Relaxed surfaces of GeNi2Ga2 (P-3m1)

Miller indices refer to the conventional cell with roughly a = 4.0 Å, c = 4.9 Å. A slab's termination, or an adsorbate's site, needn't be the most stable one. Unless it was free, the lattice is the bulk crystal's, which may come from another functional.

A (11-20) slab (10 Ga, 5 Ge and 10 Ni atoms), relaxed in r2SCAN:
25
Lattice="4.9025 0 0 0 6.9537 0 0 0 22.0094" pbc="T T F"
Ga 3.16 1.088 6.92
Ge 0 3.477 6.893
Ga 1.743 5.865 6.92
Ni 0.685 1.198 7.087
Ni 4.217 5.756 7.087
Ga 1.793 2.331 8.916
Ga 3.109 4.622 8.916
Ge 0 0 9.002
Ni 4.208 2.345 9.06
Ni 0.695 4.608 9.06
Ni 0.675 1.146 11.005
Ga 3.082 1.176 11.005
Ge 0 3.477 11.005
Ga 1.82 5.778 11.005
Ni 4.227 5.808 11.005
Ni 4.208 2.345 12.95
Ni 0.695 4.608 12.95
Ge 0 0 13.007
Ga 1.793 2.331 13.093
Ga 3.109 4.622 13.093
Ni 0.685 1.198 14.923
Ni 4.217 5.756 14.923
Ga 3.16 1.088 15.089
Ge 0 3.477 15.116
Ga 1.743 5.865 15.089

A (11-20) slab with H added as an adsorbate (20 Ga, 10 Ge, 1 H and 20 Ni atoms), relaxed in r2SCAN with the first 30 atoms held:
51
Lattice="4.9025 6.9537 0 -4.9025 6.9537 0 0 0 22.0094" pbc="T T F"
Ge 0 3.477 5.643
Ge 0 10.43 5.643
Ga -3.16 5.865 5.67
Ga 1.743 5.865 5.67
Ga -1.743 8.042 5.67
Ga 3.16 8.042 5.67
Ni 0.685 1.198 5.837
Ni -0.685 5.756 5.837
Ni 0.685 8.152 5.837
Ni -0.685 12.709 5.837
Ga -1.793 4.622 7.666
Ga 3.109 4.622 7.666
Ga -3.109 9.285 7.666
Ga 1.793 9.285 7.666
Ge 0 0 7.752
Ni -0.695 2.345 7.81
Ni 0.695 4.608 7.81
Ge 0 6.954 7.752
Ni -0.695 9.299 7.81
Ni 0.695 11.562 7.81
Ni 0.675 1.146 9.755
Ge 0 3.477 9.755
Ga -3.082 5.778 9.755
Ni -0.675 5.808 9.755
Ga 1.82 5.778 9.755
Ga -1.82 8.13 9.755
Ni 0.675 8.099 9.755
Ga 3.082 8.13 9.755
Ge 0 10.43 9.755
Ni -0.675 12.762 9.755
Ni -0.698 2.332 11.715
Ni 0.707 4.6 11.718
Ge -4.901 6.953 11.728
Ge 0.001 6.953 11.742
Ni -0.706 9.307 11.717
Ni 0.699 11.575 11.715
Ga -1.759 4.598 11.772
Ga 1.76 9.308 11.774
Ga 3.118 4.635 11.86
Ga -3.117 9.273 11.86
Ni 0.632 1.152 13.721
Ga -3.102 5.777 13.734
Ni -0.673 5.75 13.657
Ga 3.104 8.126 13.731
Ni 0.674 8.155 13.656
Ni -0.631 12.755 13.72
Ga 1.755 5.889 13.845
Ga -1.754 8.017 13.842
Ge 0.007 3.475 13.872
Ge -0.004 10.43 13.871
H -4.883 6.943 14.74

A (11-20) slab with H added as an adsorbate (20 Ga, 10 Ge, 1 H and 20 Ni atoms), relaxed in r2SCAN with the first 30 atoms held:
51
Lattice="4.9025 6.9537 0 -4.9025 6.9537 0 0 0 22.0094" pbc="T T F"
Ge 0 3.477 5.643
Ge 0 10.43 5.643
Ga -3.16 5.865 5.67
Ga 1.743 5.865 5.67
Ga -1.743 8.042 5.67
Ga 3.16 8.042 5.67
Ni 0.685 1.198 5.837
Ni -0.685 5.756 5.837
Ni 0.685 8.152 5.837
Ni -0.685 12.709 5.837
Ga -1.793 4.622 7.666
Ga 3.109 4.622 7.666
Ga -3.109 9.285 7.666
Ga 1.793 9.285 7.666
Ge 0 0 7.752
Ni -0.695 2.345 7.81
Ni 0.695 4.608 7.81
Ge 0 6.954 7.752
Ni -0.695 9.299 7.81
Ni 0.695 11.562 7.81
Ni 0.675 1.146 9.755
Ge 0 3.477 9.755
Ga -3.082 5.778 9.755
Ni -0.675 5.808 9.755
Ga 1.82 5.778 9.755
Ga -1.82 8.13 9.755
Ni 0.675 8.099 9.755
Ga 3.082 8.13 9.755
Ge 0 10.43 9.755
Ni -0.675 12.762 9.755
Ni -0.705 2.344 11.725
Ni 0.695 4.599 11.697
Ge -4.864 6.953 11.735
Ni -0.672 9.286 11.721
Ni 0.698 11.562 11.709
Ga -1.792 4.625 11.842
Ga 3.115 4.622 11.77
Ge 0 6.956 11.768
Ga 1.792 9.279 11.779
Ga -3.1 9.285 11.852
Ni -0.715 12.731 13.647
Ni 0.688 1.197 13.674
Ni -0.691 5.76 13.672
Ni 0.717 8.231 13.715
Ga 1.731 5.816 13.761
Ga -3.175 5.863 13.83
Ga 3.182 8.014 13.829
Ge -0.136 10.46 13.831
Ge 0.012 3.477 13.865
Ga -1.738 8.028 13.877
H 1.719 8.617 14.83

A (11-20) slab with CO added as an adsorbate (1 C, 20 Ga, 10 Ge, 20 Ni and 1 O atoms), relaxed in r2SCAN with the first 30 atoms held:
52
Lattice="4.9025 6.9537 0 -4.9025 6.9537 0 0 0 22.0094" pbc="T T F"
Ge 0 3.477 5.643
Ge 0 10.43 5.643
Ga -3.16 5.865 5.67
Ga 1.743 5.865 5.67
Ga -1.743 8.042 5.67
Ga 3.16 8.042 5.67
Ni 0.685 1.198 5.837
Ni -0.685 5.756 5.837
Ni 0.685 8.152 5.837
Ni -0.685 12.709 5.837
Ga -1.793 4.622 7.666
Ga 3.109 4.622 7.666
Ga -3.109 9.285 7.666
Ga 1.793 9.285 7.666
Ge 0 0 7.752
Ni -0.695 2.345 7.81
Ni 0.695 4.608 7.81
Ge 0 6.954 7.752
Ni -0.695 9.299 7.81
Ni 0.695 11.562 7.81
Ni 0.675 1.146 9.755
Ge 0 3.477 9.755
Ga -3.082 5.778 9.755
Ni -0.675 5.808 9.755
Ga 1.82 5.778 9.755
Ga -1.82 8.13 9.755
Ni 0.675 8.099 9.755
Ga 3.082 8.13 9.755
Ge 0 10.43 9.755
Ni -0.675 12.762 9.755
Ni -0.707 2.349 11.693
Ni 0.715 4.599 11.719
Ge -0.021 6.948 11.732
Ni -0.695 9.29 11.691
Ga -1.776 4.597 11.805
Ge 4.895 6.949 11.767
Ga -3.103 9.286 11.818
Ga 1.776 9.279 11.762
Ni 0.663 11.585 11.781
Ga 3.125 4.639 11.855
Ni 0.696 1.205 13.637
Ni 0.716 8.108 13.647
Ni -0.682 5.751 13.662
Ga -3.101 5.871 13.731
Ga 3.151 8.138 13.748
Ga 1.736 5.879 13.754
Ga -1.729 8.05 13.849
Ge 0.077 10.345 13.811
Ge -0.009 3.474 13.881
Ni -0.639 12.671 13.921
C -0.741 12.733 15.674
O 4.087 5.816 16.815

A (11-20) slab with CO added as an adsorbate (1 C, 20 Ga, 10 Ge, 20 Ni and 1 O atoms), relaxed in r2SCAN with the first 30 atoms held:
52
Lattice="4.9025 6.9537 0 -4.9025 6.9537 0 0 0 22.0094" pbc="T T F"
Ge 0 3.477 5.643
Ge 0 10.43 5.643
Ga -3.16 5.865 5.67
Ga 1.743 5.865 5.67
Ga -1.743 8.042 5.67
Ga 3.16 8.042 5.67
Ni 0.685 1.198 5.837
Ni -0.685 5.756 5.837
Ni 0.685 8.152 5.837
Ni -0.685 12.709 5.837
Ga -1.793 4.622 7.666
Ga 3.109 4.622 7.666
Ga -3.109 9.285 7.666
Ga 1.793 9.285 7.666
Ge 0 0 7.752
Ni -0.695 2.345 7.81
Ni 0.695 4.608 7.81
Ge 0 6.954 7.752
Ni -0.695 9.299 7.81
Ni 0.695 11.562 7.81
Ni 0.675 1.146 9.755
Ge 0 3.477 9.755
Ga -3.082 5.778 9.755
Ni -0.675 5.808 9.755
Ga 1.82 5.778 9.755
Ga -1.82 8.13 9.755
Ni 0.675 8.099 9.755
Ga 3.082 8.13 9.755
Ge 0 10.43 9.755
Ni -0.675 12.762 9.755
Ge 0 0 11.749
Ni -0.695 2.324 11.721
Ga -1.735 4.588 11.721
Ni 0.723 4.592 11.74
Ge 0 6.954 11.737
Ni -0.723 9.315 11.74
Ga 1.735 9.319 11.721
Ni 0.695 11.583 11.721
Ga 3.125 4.647 11.875
Ga -3.125 9.26 11.875
Ga -3.025 5.59 13.736
Ni -0.648 5.747 13.658
Ni 0.648 8.161 13.658
Ga 3.025 8.317 13.736
Ni 0.544 1.144 13.815
Ga 1.796 5.947 13.85
Ga -1.796 7.96 13.85
Ni -0.544 12.763 13.815
Ge 0.033 3.491 13.894
Ge -0.033 10.416 13.894
C 0 0 15.248
O 0 0 16.413

A (01-11) slab (6 Ga, 3 Ge and 6 Ni atoms), relaxed in r2SCAN:
15
Lattice="4.0147 0 0 -2.0073 6.0102 0 0 0 21.3686" pbc="T T F"
Ga 2.007 3.471 7.226
Ni 0 4.856 7.487
Ge 0 0.116 7.683
Ni 2.007 1.263 8.351
Ga 0 2.763 8.672
Ga 0 5.258 9.859
Ni 0 0.779 10.135
Ge 2.007 2.011 10.684
Ni 0 3.243 11.234
Ga 2.007 4.774 11.509
Ga 0 1.259 12.696
Ni 2.007 2.76 13.018
Ge 0 3.907 13.686
Ni 2.007 5.177 13.881
Ga 2.007 0.552 14.142

A (01-11) slab with H added as an adsorbate (12 Ga, 6 Ge, 1 H and 12 Ni atoms), relaxed in r2SCAN with the first 16 atoms held:
31
Lattice="2.0073 6.0102 0 -8.0294 0 0 0 0 21.3686" pbc="T T F"
Ga -6.022 3.471 5.976
Ga -2.007 3.471 5.976
Ni -4.015 4.856 6.237
Ni 0 4.856 6.237
Ge -4.015 0.116 6.433
Ge 0 0.116 6.433
Ni -6.022 1.263 7.101
Ni -2.007 1.263 7.101
Ga -4.015 2.763 7.422
Ga 0 2.763 7.422
Ga -4.015 5.258 8.609
Ga 0 5.258 8.609
Ni -4.015 0.779 8.885
Ni 0 0.779 8.885
Ge -6.022 2.011 9.434
Ge -2.007 2.011 9.434
Ni -4.011 3.243 9.991
Ni -0.004 3.23 9.976
Ga -6.029 4.774 10.225
Ga -1.997 4.772 10.231
Ga -4.099 1.272 11.501
Ga 0.084 1.259 11.478
Ni -6.021 2.79 11.712
Ni -2.016 2.755 11.727
Ge -0.002 3.883 12.443
Ge -4.014 3.982 12.401
Ni -6.053 5.165 12.569
Ni -1.977 5.158 12.573
Ga -2.005 0.544 12.789
Ga -6.028 0.614 13.127
H -6.03 0.915 14.651

A (01-11) slab with H added as an adsorbate (12 Ga, 6 Ge, 1 H and 12 Ni atoms), relaxed in r2SCAN with the first 16 atoms held:
31
Lattice="2.0073 6.0102 0 -8.0294 0 0 0 0 21.3686" pbc="T T F"
Ga -6.022 3.471 5.976
Ga -2.007 3.471 5.976
Ni -4.015 4.856 6.237
Ni 0 4.856 6.237
Ge -4.015 0.116 6.433
Ge 0 0.116 6.433
Ni -6.022 1.263 7.101
Ni -2.007 1.263 7.101
Ga -4.015 2.763 7.422
Ga 0 2.763 7.422
Ga -4.015 5.258 8.609
Ga 0 5.258 8.609
Ni -4.015 0.779 8.885
Ni 0 0.779 8.885
Ge -6.022 2.011 9.434
Ge -2.007 2.011 9.434
Ni -4.02 3.233 9.99
Ni 0.01 3.252 9.977
Ga -2 4.762 10.241
Ga -6.021 4.795 10.325
Ga -4.036 1.258 11.442
Ga 0.024 1.26 11.4
Ni -6.024 2.77 11.797
Ni -1.996 2.757 11.764
Ge -4.009 3.919 12.41
Ge -0.001 3.923 12.45
Ni -2.025 5.191 12.602
Ga -2.021 0.566 12.849
Ni -6.04 5.25 12.778
Ga -6.029 0.576 12.98
H -7.371 0.007 14.024

A (01-11) slab with H added as an adsorbate (12 Ga, 6 Ge, 1 H and 12 Ni atoms), relaxed in r2SCAN with the first 16 atoms held:
31
Lattice="2.0073 6.0102 0 -8.0294 0 0 0 0 21.3686" pbc="T T F"
Ga -6.022 3.471 5.976
Ga -2.007 3.471 5.976
Ni -4.015 4.856 6.237
Ni 0 4.856 6.237
Ge -4.015 0.116 6.433
Ge 0 0.116 6.433
Ni -6.022 1.263 7.101
Ni -2.007 1.263 7.101
Ga -4.015 2.763 7.422
Ga 0 2.763 7.422
Ga -4.015 5.258 8.609
Ga 0 5.258 8.609
Ni -4.015 0.779 8.885
Ni 0 0.779 8.885
Ge -6.022 2.011 9.434
Ge -2.007 2.011 9.434
Ni -4.017 3.233 10.003
Ni -0.002 3.248 9.965
Ga -2.014 4.758 10.24
Ga -6.019 4.799 10.322
Ga -3.993 1.252 11.444
Ga -0.015 1.261 11.398
Ni -2.014 2.74 11.784
Ni -6.025 2.786 11.774
Ge -0.003 3.9 12.415
Ge -4.007 3.928 12.452
Ni -1.978 5.185 12.6
Ni -5.998 5.244 12.776
Ga -6.007 0.571 12.852
Ga -1.988 0.572 12.975
H 1.348 5.989 14.02

A (01-11) slab with CO added as an adsorbate (1 C, 12 Ga, 6 Ge, 12 Ni and 1 O atoms), relaxed in r2SCAN with the first 16 atoms held:
32
Lattice="2.0073 6.0102 0 -8.0294 0 0 0 0 21.3686" pbc="T T F"
Ga -6.022 3.471 5.976
Ga -2.007 3.471 5.976
Ni -4.015 4.856 6.237
Ni 0 4.856 6.237
Ge -4.015 0.116 6.433
Ge 0 0.116 6.433
Ni -6.022 1.263 7.101
Ni -2.007 1.263 7.101
Ga -4.015 2.763 7.422
Ga 0 2.763 7.422
Ga -4.015 5.258 8.609
Ga 0 5.258 8.609
Ni -4.015 0.779 8.885
Ni 0 0.779 8.885
Ge -6.022 2.011 9.434
Ge -2.007 2.011 9.434
Ni 0.006 3.241 9.983
Ni -4.021 3.257 9.983
Ga -2.004 4.763 10.243
Ga -6.022 4.822 10.364
Ga -4.02 1.254 11.375
Ga 0.005 1.258 11.483
Ni -2.008 2.74 11.765
Ni -6.025 2.791 11.777
Ge -3.994 3.925 12.406
Ge -0.019 3.933 12.399
Ni -2.008 5.194 12.61
Ga -5.951 0.602 12.915
Ga -2.078 0.59 12.912
Ni -6.018 5.227 12.926
C -6.021 5.228 14.694
O -6.022 5.216 15.839
